Relaxed structures from a DFT study of V on Ru's site at the coherent twin boundary on (10-11) in Ru (P63/mmc)

They can include metastable forms and reference structures, such as a clean host or a free molecule. Learned potentials proposed many of the starting structures, and made any amorphous part.

A guest at one site (Ru251V), relaxed in r2SCAN:
252
Lattice="0 -9.7272 0 9.465 4.8636 0 0 0 37.0777" pbc="T T T"
Ru 0.003 -4.654 0.804
Ru 2.704 -4.652 0.808
Ru 5.406 -4.654 0.804
Ru 8.113 -4.648 0.804
Ru 1.359 0.227 0.804
Ru 4.05 0.227 0.804
Ru 6.76 0.216 0.804
Ru 0.003 -7.262 1.138
V 2.704 -7.263 1.146
Ru 1.346 -2.404 1.149
Ru 4.063 -2.404 1.149
Ru 6.757 -2.404 1.145
Ru 5.405 2.465 1.138
Ru 8.116 2.46 1.145
Ru 1.359 -5.777 2.846
Ru 4.049 -5.777 2.846
Ru 2.704 -0.904 2.849
Ru 6.761 -5.772 2.852
Ru 0.002 -0.909 2.852
Ru 5.407 -0.909 2.852
Ru 8.113 -0.908 2.852
Ru 1.36 -8.393 3.199
Ru 0.001 -3.525 3.198
Ru 2.704 -3.544 3.191
Ru 5.408 -3.525 3.198
Ru 8.114 -3.529 3.197
Ru 4.049 1.334 3.199
Ru 6.759 1.335 3.197
Ru 0.001 -6.907 4.918
Ru 2.704 -6.91 4.914
Ru 5.408 -6.907 4.918
Ru 1.353 -2.044 4.919
Ru 4.056 -2.044 4.919
Ru 6.764 -2.042 4.92
Ru 8.109 2.822 4.92
Ru 1.355 -4.657 5.244
Ru 4.053 -4.657 5.244
Ru 6.759 -4.66 5.24
Ru 9.463 -4.661 5.24
Ru 2.704 0.199 5.236
Ru 5.411 0.202 5.24
Ru 8.115 0.204 5.24
Ru 1.352 -8.034 6.939
Ru 0 -3.17 6.939
Ru 2.704 -3.173 6.936
Ru 5.409 -3.17 6.939
Ru 8.111 -3.169 6.939
Ru 4.056 1.693 6.939
Ru 6.763 1.694 6.939
Ru 2.704 -5.751 7.329
Ru -0.001 -5.748 7.331
Ru 5.409 -5.748 7.331
Ru 1.352 -0.885 7.332
Ru 4.056 -0.885 7.332
Ru 6.758 -0.883 7.326
Ru 8.115 3.981 7.326
Ru 0.001 -9.183 9.218
Ru 1.353 -6.943 9.217
Ru 4.056 -6.943 9.217
Ru 1.352 -4.32 9.215
Ru 4.057 -4.32 9.215
Ru 6.762 -4.319 9.215
Ru -0.001 -2.079 9.216
Ru 2.704 -2.08 9.215
Ru 5.409 -2.079 9.216
Ru 8.113 -2.08 9.216
Ru 2.704 0.544 9.216
Ru 5.408 0.545 9.218
Ru 8.112 0.545 9.215
Ru 6.761 2.784 9.216
Ru 0 -5.749 11.103
Ru 2.704 -5.749 11.103
Ru 5.409 -5.749 11.103
Ru 1.352 -0.885 11.103
Ru 4.056 -0.885 11.103
Ru 6.761 -0.885 11.102
Ru 8.112 3.978 11.102
Ru 1.352 -8.035 11.494
Ru 0 -3.171 11.493
Ru 2.704 -3.17 11.493
Ru 5.408 -3.171 11.493
Ru 8.113 -3.171 11.493
Ru 4.057 1.692 11.494
Ru 6.761 1.693 11.493
Ru 0 -9.525 13.193
Ru 1.352 -4.661 13.193
Ru 4.056 -4.661 13.193
Ru 6.761 -4.661 13.192
Ru 2.704 0.203 13.192
Ru 5.409 0.202 13.193
Ru 8.113 0.203 13.192
Ru 0 -6.908 13.513
Ru 2.704 -6.907 13.513
Ru 5.408 -6.908 13.513
Ru 1.352 -2.044 13.513
Ru 4.056 -2.044 13.513
Ru 6.761 -2.044 13.513
Ru 8.113 2.82 13.513
Ru 1.352 -8.393 15.235
Ru 0 -3.53 15.234
Ru 2.704 -3.53 15.234
Ru 5.409 -3.53 15.234
Ru 8.113 -3.53 15.234
Ru 4.056 1.334 15.235
Ru 6.761 1.334 15.234
Ru 1.352 -5.772 15.581
Ru 4.057 -5.772 15.581
Ru 6.761 -5.772 15.581
Ru 0 -0.908 15.581
Ru 2.704 -0.908 15.581
Ru 5.409 -0.908 15.581
Ru 8.113 -0.908 15.581
Ru 0 -7.267 17.288
Ru 2.704 -7.267 17.288
Ru 1.352 -2.403 17.288
Ru 4.056 -2.403 17.288
Ru 6.761 -2.403 17.288
Ru 5.409 2.461 17.288
Ru 8.113 2.461 17.288
Ru 0 -4.648 17.629
Ru 2.704 -4.648 17.629
Ru 5.409 -4.648 17.629
Ru 8.113 -4.648 17.629
Ru 1.352 0.216 17.629
Ru 4.056 0.216 17.629
Ru 6.761 0.216 17.629
Ru 1.352 -6.138 19.343
Ru 4.057 -6.138 19.343
Ru 6.761 -6.138 19.343
Ru 0 -1.274 19.343
Ru 2.704 -1.274 19.343
Ru 5.408 -1.274 19.343
Ru 8.113 -1.274 19.343
Ru 0 -8.382 19.684
Ru 1.352 -3.519 19.684
Ru 4.056 -3.519 19.684
Ru 6.761 -3.519 19.684
Ru 2.704 1.345 19.684
Ru 5.409 1.345 19.684
Ru 8.113 1.345 19.684
Ru 0 -5.014 21.391
Ru 2.704 -5.013 21.391
Ru 5.409 -5.014 21.391
Ru 8.113 -5.014 21.391
Ru 1.352 -0.15 21.391
Ru 4.056 -0.15 21.391
Ru 6.761 -0.15 21.391
Ru 1.352 -7.256 21.738
Ru 4.056 -7.256 21.738
Ru 0 -2.392 21.738
Ru 2.704 -2.392 21.738
Ru 5.409 -2.392 21.738
Ru 8.113 -2.392 21.738
Ru 6.761 2.471 21.738
Ru 0 -8.742 23.459
Ru 1.352 -3.878 23.459
Ru 4.056 -3.878 23.459
Ru 6.761 -3.878 23.459
Ru 2.704 0.986 23.459
Ru 5.409 0.986 23.459
Ru 8.113 0.986 23.459
Ru 0 -6.124 23.779
Ru 2.704 -6.125 23.779
Ru 5.409 -6.124 23.779
Ru 1.352 -1.261 23.779
Ru 4.056 -1.261 23.779
Ru 6.761 -1.261 23.779
Ru 8.113 3.603 23.779
Ru 1.352 -7.614 25.479
Ru 4.057 -7.614 25.479
Ru 0 -2.751 25.479
Ru 2.704 -2.75 25.479
Ru 5.409 -2.751 25.479
Ru 8.113 -2.751 25.479
Ru 6.761 2.113 25.479
Ru 1.352 -5.036 25.869
Ru 4.056 -5.036 25.869
Ru 6.761 -5.036 25.869
Ru 0 -0.173 25.87
Ru 2.704 -0.173 25.869
Ru 5.409 -0.173 25.87
Ru 8.113 -0.173 25.869
Ru 1.352 -8.706 27.756
Ru -0.001 -6.466 27.758
Ru 2.704 -6.466 27.755
Ru 5.409 -6.466 27.758
Ru 0 -3.843 27.756
Ru 2.704 -3.843 27.756
Ru 5.408 -3.843 27.756
Ru 8.112 -3.842 27.756
Ru 1.352 -1.602 27.756
Ru 4.056 -1.602 27.756
Ru 6.76 -1.602 27.755
Ru 4.056 1.021 27.756
Ru 6.761 1.021 27.756
Ru 8.113 3.261 27.755
Ru 1.353 -5.037 29.643
Ru 4.056 -5.037 29.643
Ru 6.761 -5.036 29.644
Ru 0 -0.172 29.644
Ru 2.704 -0.172 29.643
Ru 5.409 -0.172 29.644
Ru 8.113 -0.172 29.644
Ru 1.352 -7.616 30.034
Ru 4.056 -7.616 30.034
Ru 0 -2.751 30.034
Ru 2.704 -2.751 30.033
Ru 5.408 -2.751 30.034
Ru 8.114 -2.75 30.032
Ru 6.76 2.114 30.032
Ru 0.001 -6.125 31.732
Ru 2.704 -6.126 31.734
Ru 5.408 -6.125 31.732
Ru 1.352 -1.26 31.731
Ru 4.057 -1.26 31.731
Ru 6.762 -1.262 31.733
Ru 8.112 3.602 31.733
Ru 1.352 -3.877 32.053
Ru 4.057 -3.877 32.053
Ru 6.758 -3.879 32.056
Ru 9.464 -3.879 32.053
Ru 2.704 0.985 32.054
Ru 5.41 0.985 32.053
Ru 8.116 0.985 32.056
Ru 1.353 -7.255 33.774
Ru 4.056 -7.255 33.774
Ru 0.001 -2.389 33.775
Ru 2.704 -2.391 33.778
Ru 5.407 -2.389 33.775
Ru 8.113 -2.39 33.774
Ru 6.76 2.473 33.774
Ru 0 -5.012 34.119
Ru 2.704 -5.009 34.125
Ru 5.408 -5.012 34.119
Ru 8.115 -5.012 34.12
Ru 1.349 -0.154 34.12
Ru 4.059 -0.154 34.12
Ru 6.758 -0.148 34.12
Ru 0.004 -8.38 35.831
Ru 1.353 -3.518 35.828
Ru 4.055 -3.518 35.828
Ru 6.762 -3.52 35.827
Ru 2.704 1.348 35.838
Ru 5.405 1.347 35.831
Ru 8.112 1.344 35.827
Ru 1.348 -6.141 36.176
Ru 4.061 -6.141 36.176
Ru 6.758 -6.139 36.168
Ru 0.001 -1.274 36.163
Ru 2.704 -1.26 36.178
Ru 5.408 -1.274 36.163
Ru 8.115 -1.275 36.168

A guest at one site (Ru251V), relaxed in r2SCAN:
252
Lattice="0 -9.7272 0 9.465 4.8636 0 0 0 37.0777" pbc="T T T"
Ru 8.117 -4.651 0.811
Ru 2.711 -4.646 0.801
Ru 5.405 -4.646 0.804
V 1.352 0.216 0.806
Ru 4.052 0.213 0.811
Ru 6.764 0.218 0.804
Ru 9.459 0.218 0.801
Ru 0.006 -7.276 1.146
Ru 2.698 -7.276 1.146
Ru 1.352 -2.397 1.141
Ru 4.053 -2.395 1.145
Ru 6.762 -2.402 1.146
Ru 5.408 2.462 1.146
Ru 8.116 2.468 1.145
Ru 1.352 -5.785 2.842
Ru 2.709 -0.905 2.845
Ru 9.46 3.959 2.845
Ru 4.055 -5.771 2.858
Ru 6.763 -5.771 2.852
Ru 5.407 -0.907 2.852
Ru 8.114 -0.908 2.858
Ru 1.352 -8.396 3.187
Ru 0.001 -3.53 3.197
Ru 2.703 -3.53 3.197
Ru 5.409 -3.528 3.199
Ru 8.117 -3.532 3.195
Ru 4.053 1.332 3.195
Ru 6.76 1.336 3.199
Ru 2.708 -6.903 4.919
Ru 5.406 -6.908 4.919
Ru 1.352 -2.048 4.915
Ru 4.056 -2.045 4.92
Ru 6.763 -2.044 4.919
Ru 9.462 -2.039 4.919
Ru 8.113 2.818 4.92
Ru 0 -9.524 5.24
Ru 1.352 -4.662 5.236
Ru 4.055 -4.663 5.239
Ru 6.761 -4.662 5.24
Ru 2.704 0.203 5.24
Ru 5.408 0.202 5.24
Ru 8.114 0.201 5.239
Ru 1.352 -8.032 6.938
Ru 0 -3.171 6.939
Ru 2.705 -3.171 6.939
Ru 5.406 -3.168 6.934
Ru 8.112 -3.17 6.94
Ru 4.057 1.693 6.94
Ru 6.763 1.696 6.934
Ru 0 -5.748 7.331
Ru 2.704 -5.748 7.331
Ru 5.409 -5.746 7.329
Ru 1.352 -0.883 7.328
Ru 4.056 -0.885 7.33
Ru 6.76 -0.882 7.329
Ru 8.113 3.979 7.33
Ru 0 -9.182 9.215
Ru 1.352 -6.943 9.216
Ru 4.057 -6.942 9.216
Ru 1.352 -4.319 9.218
Ru 4.056 -4.319 9.215
Ru 6.762 -4.32 9.219
Ru 0.001 -2.079 9.216
Ru 2.703 -2.079 9.216
Ru 5.409 -2.08 9.215
Ru 8.112 -2.079 9.216
Ru 2.705 0.545 9.215
Ru 5.407 0.544 9.219
Ru 8.113 0.545 9.215
Ru 6.76 2.784 9.215
Ru 0 -5.749 11.103
Ru 2.705 -5.749 11.103
Ru 5.409 -5.749 11.103
Ru 1.352 -0.885 11.103
Ru 4.056 -0.885 11.102
Ru 6.76 -0.886 11.103
Ru 8.113 3.979 11.102
Ru 1.352 -8.034 11.494
Ru 0 -3.17 11.493
Ru 2.704 -3.17 11.493
Ru 5.408 -3.171 11.493
Ru 8.113 -3.17 11.493
Ru 4.056 1.693 11.493
Ru 6.761 1.692 11.493
Ru 0 -9.524 13.193
Ru 1.352 -4.66 13.193
Ru 4.056 -4.661 13.192
Ru 6.761 -4.661 13.193
Ru 2.704 0.203 13.193
Ru 5.409 0.203 13.193
Ru 8.113 0.203 13.192
Ru 0 -6.907 13.513
Ru 2.704 -6.907 13.513
Ru 5.409 -6.907 13.513
Ru 1.352 -2.043 13.513
Ru 4.057 -2.044 13.513
Ru 6.761 -2.043 13.513
Ru 8.113 2.82 13.513
Ru 1.352 -8.393 15.234
Ru 0 -3.529 15.234
Ru 2.704 -3.529 15.234
Ru 5.409 -3.53 15.234
Ru 8.113 -3.529 15.234
Ru 4.056 1.334 15.234
Ru 6.761 1.334 15.234
Ru 1.352 -5.772 15.581
Ru 4.056 -5.772 15.581
Ru 6.761 -5.771 15.581
Ru 0 -0.908 15.581
Ru 2.704 -0.908 15.581
Ru 5.409 -0.908 15.581
Ru 8.113 -0.908 15.581
Ru 0 -7.266 17.288
Ru 2.704 -7.266 17.288
Ru 1.352 -2.403 17.288
Ru 4.056 -2.403 17.288
Ru 6.761 -2.403 17.288
Ru 5.409 2.461 17.288
Ru 8.113 2.461 17.288
Ru 0 -4.647 17.629
Ru 2.704 -4.647 17.629
Ru 5.409 -4.647 17.629
Ru 8.113 -4.647 17.629
Ru 1.352 0.216 17.629
Ru 4.056 0.216 17.629
Ru 6.761 0.216 17.629
Ru 1.352 -6.138 19.343
Ru 4.056 -6.138 19.343
Ru 6.761 -6.138 19.343
Ru 0 -1.274 19.343
Ru 2.704 -1.274 19.343
Ru 5.408 -1.274 19.343
Ru 8.113 -1.274 19.343
Ru 0 -8.382 19.684
Ru 1.352 -3.519 19.684
Ru 4.056 -3.519 19.684
Ru 6.761 -3.518 19.684
Ru 2.704 1.345 19.684
Ru 5.409 1.345 19.684
Ru 8.113 1.345 19.684
Ru 0 -5.013 21.391
Ru 2.704 -5.013 21.391
Ru 5.409 -5.013 21.391
Ru 8.113 -5.013 21.391
Ru 1.352 -0.15 21.391
Ru 4.056 -0.15 21.391
Ru 6.761 -0.15 21.391
Ru 1.352 -7.256 21.738
Ru 4.056 -7.256 21.738
Ru 0 -2.392 21.738
Ru 2.704 -2.392 21.738
Ru 5.409 -2.392 21.738
Ru 8.113 -2.392 21.738
Ru 6.761 2.472 21.738
Ru 0 -8.741 23.459
Ru 1.352 -3.878 23.459
Ru 4.056 -3.878 23.459
Ru 6.761 -3.878 23.459
Ru 2.704 0.986 23.459
Ru 5.409 0.986 23.459
Ru 8.113 0.986 23.459
Ru 0 -6.124 23.78
Ru 2.704 -6.124 23.78
Ru 5.409 -6.124 23.779
Ru 1.352 -1.261 23.779
Ru 4.056 -1.261 23.779
Ru 6.761 -1.261 23.779
Ru 8.113 3.603 23.779
Ru 1.352 -7.614 25.479
Ru 4.057 -7.615 25.479
Ru 0 -2.751 25.479
Ru 2.704 -2.751 25.479
Ru 5.408 -2.751 25.479
Ru 8.113 -2.751 25.479
Ru 6.761 2.113 25.479
Ru 1.352 -5.036 25.869
Ru 4.056 -5.036 25.869
Ru 6.76 -5.036 25.869
Ru 0 -0.173 25.869
Ru 2.704 -0.173 25.869
Ru 5.409 -0.173 25.869
Ru 8.113 -0.173 25.869
Ru 1.352 -8.706 27.756
Ru -0.001 -6.466 27.757
Ru 2.705 -6.466 27.757
Ru 5.408 -6.466 27.756
Ru 0 -3.842 27.756
Ru 2.704 -3.842 27.756
Ru 5.408 -3.842 27.756
Ru 8.112 -3.843 27.756
Ru 1.352 -1.602 27.756
Ru 4.056 -1.602 27.755
Ru 6.761 -1.602 27.756
Ru 4.057 1.021 27.756
Ru 6.761 1.022 27.756
Ru 8.114 3.261 27.755
Ru 1.352 -5.037 29.643
Ru 4.056 -5.037 29.644
Ru 6.762 -5.036 29.642
Ru 0 -0.173 29.643
Ru 2.704 -0.173 29.643
Ru 5.407 -0.172 29.642
Ru 8.113 -0.173 29.644
Ru 1.352 -7.615 30.034
Ru 4.055 -7.616 30.033
Ru 5.41 -2.752 30.034
Ru 8.114 -2.752 30.033
Ru 0 -2.75 30.033
Ru 2.705 -2.75 30.033
Ru 6.759 2.112 30.034
Ru 0 -6.124 31.73
Ru 2.704 -6.124 31.73
Ru 5.406 -6.127 31.735
Ru 1.352 -1.261 31.734
Ru 4.057 -1.262 31.732
Ru 6.763 -1.263 31.735
Ru 8.112 3.602 31.732
Ru 0 -8.742 32.054
Ru 1.352 -3.876 32.055
Ru 4.056 -3.879 32.053
Ru 6.759 -3.88 32.053
Ru 2.704 0.985 32.054
Ru 5.41 0.984 32.053
Ru 8.113 0.985 32.053
Ru 1.352 -7.252 33.779
Ru 4.058 -7.256 33.775
Ru 0.003 -2.395 33.77
Ru 2.701 -2.395 33.77
Ru 5.407 -2.393 33.774
Ru 8.112 -2.392 33.775
Ru 6.763 2.47 33.774
Ru 0.001 -5.013 34.121
Ru 2.704 -5.013 34.121
Ru 5.412 -5.015 34.12
Ru 8.114 -5.014 34.121
Ru 4.055 -0.15 34.121
Ru 6.758 -0.151 34.12
Ru 1.352 -0.148 34.125
Ru 0.007 -8.382 35.826
Ru 1.352 -3.506 35.835
Ru 4.055 -3.523 35.828
Ru 6.763 -3.519 35.828
Ru 2.697 1.346 35.826
Ru 5.406 1.344 35.828
Ru 8.114 1.341 35.828
Ru 1.352 -6.141 36.172
Ru 4.055 -6.136 36.169
Ru 6.76 -6.138 36.17
Ru 0.007 -1.27 36.175
Ru 2.697 -1.27 36.175
Ru 5.409 -1.274 36.17
Ru 8.114 -1.272 36.169
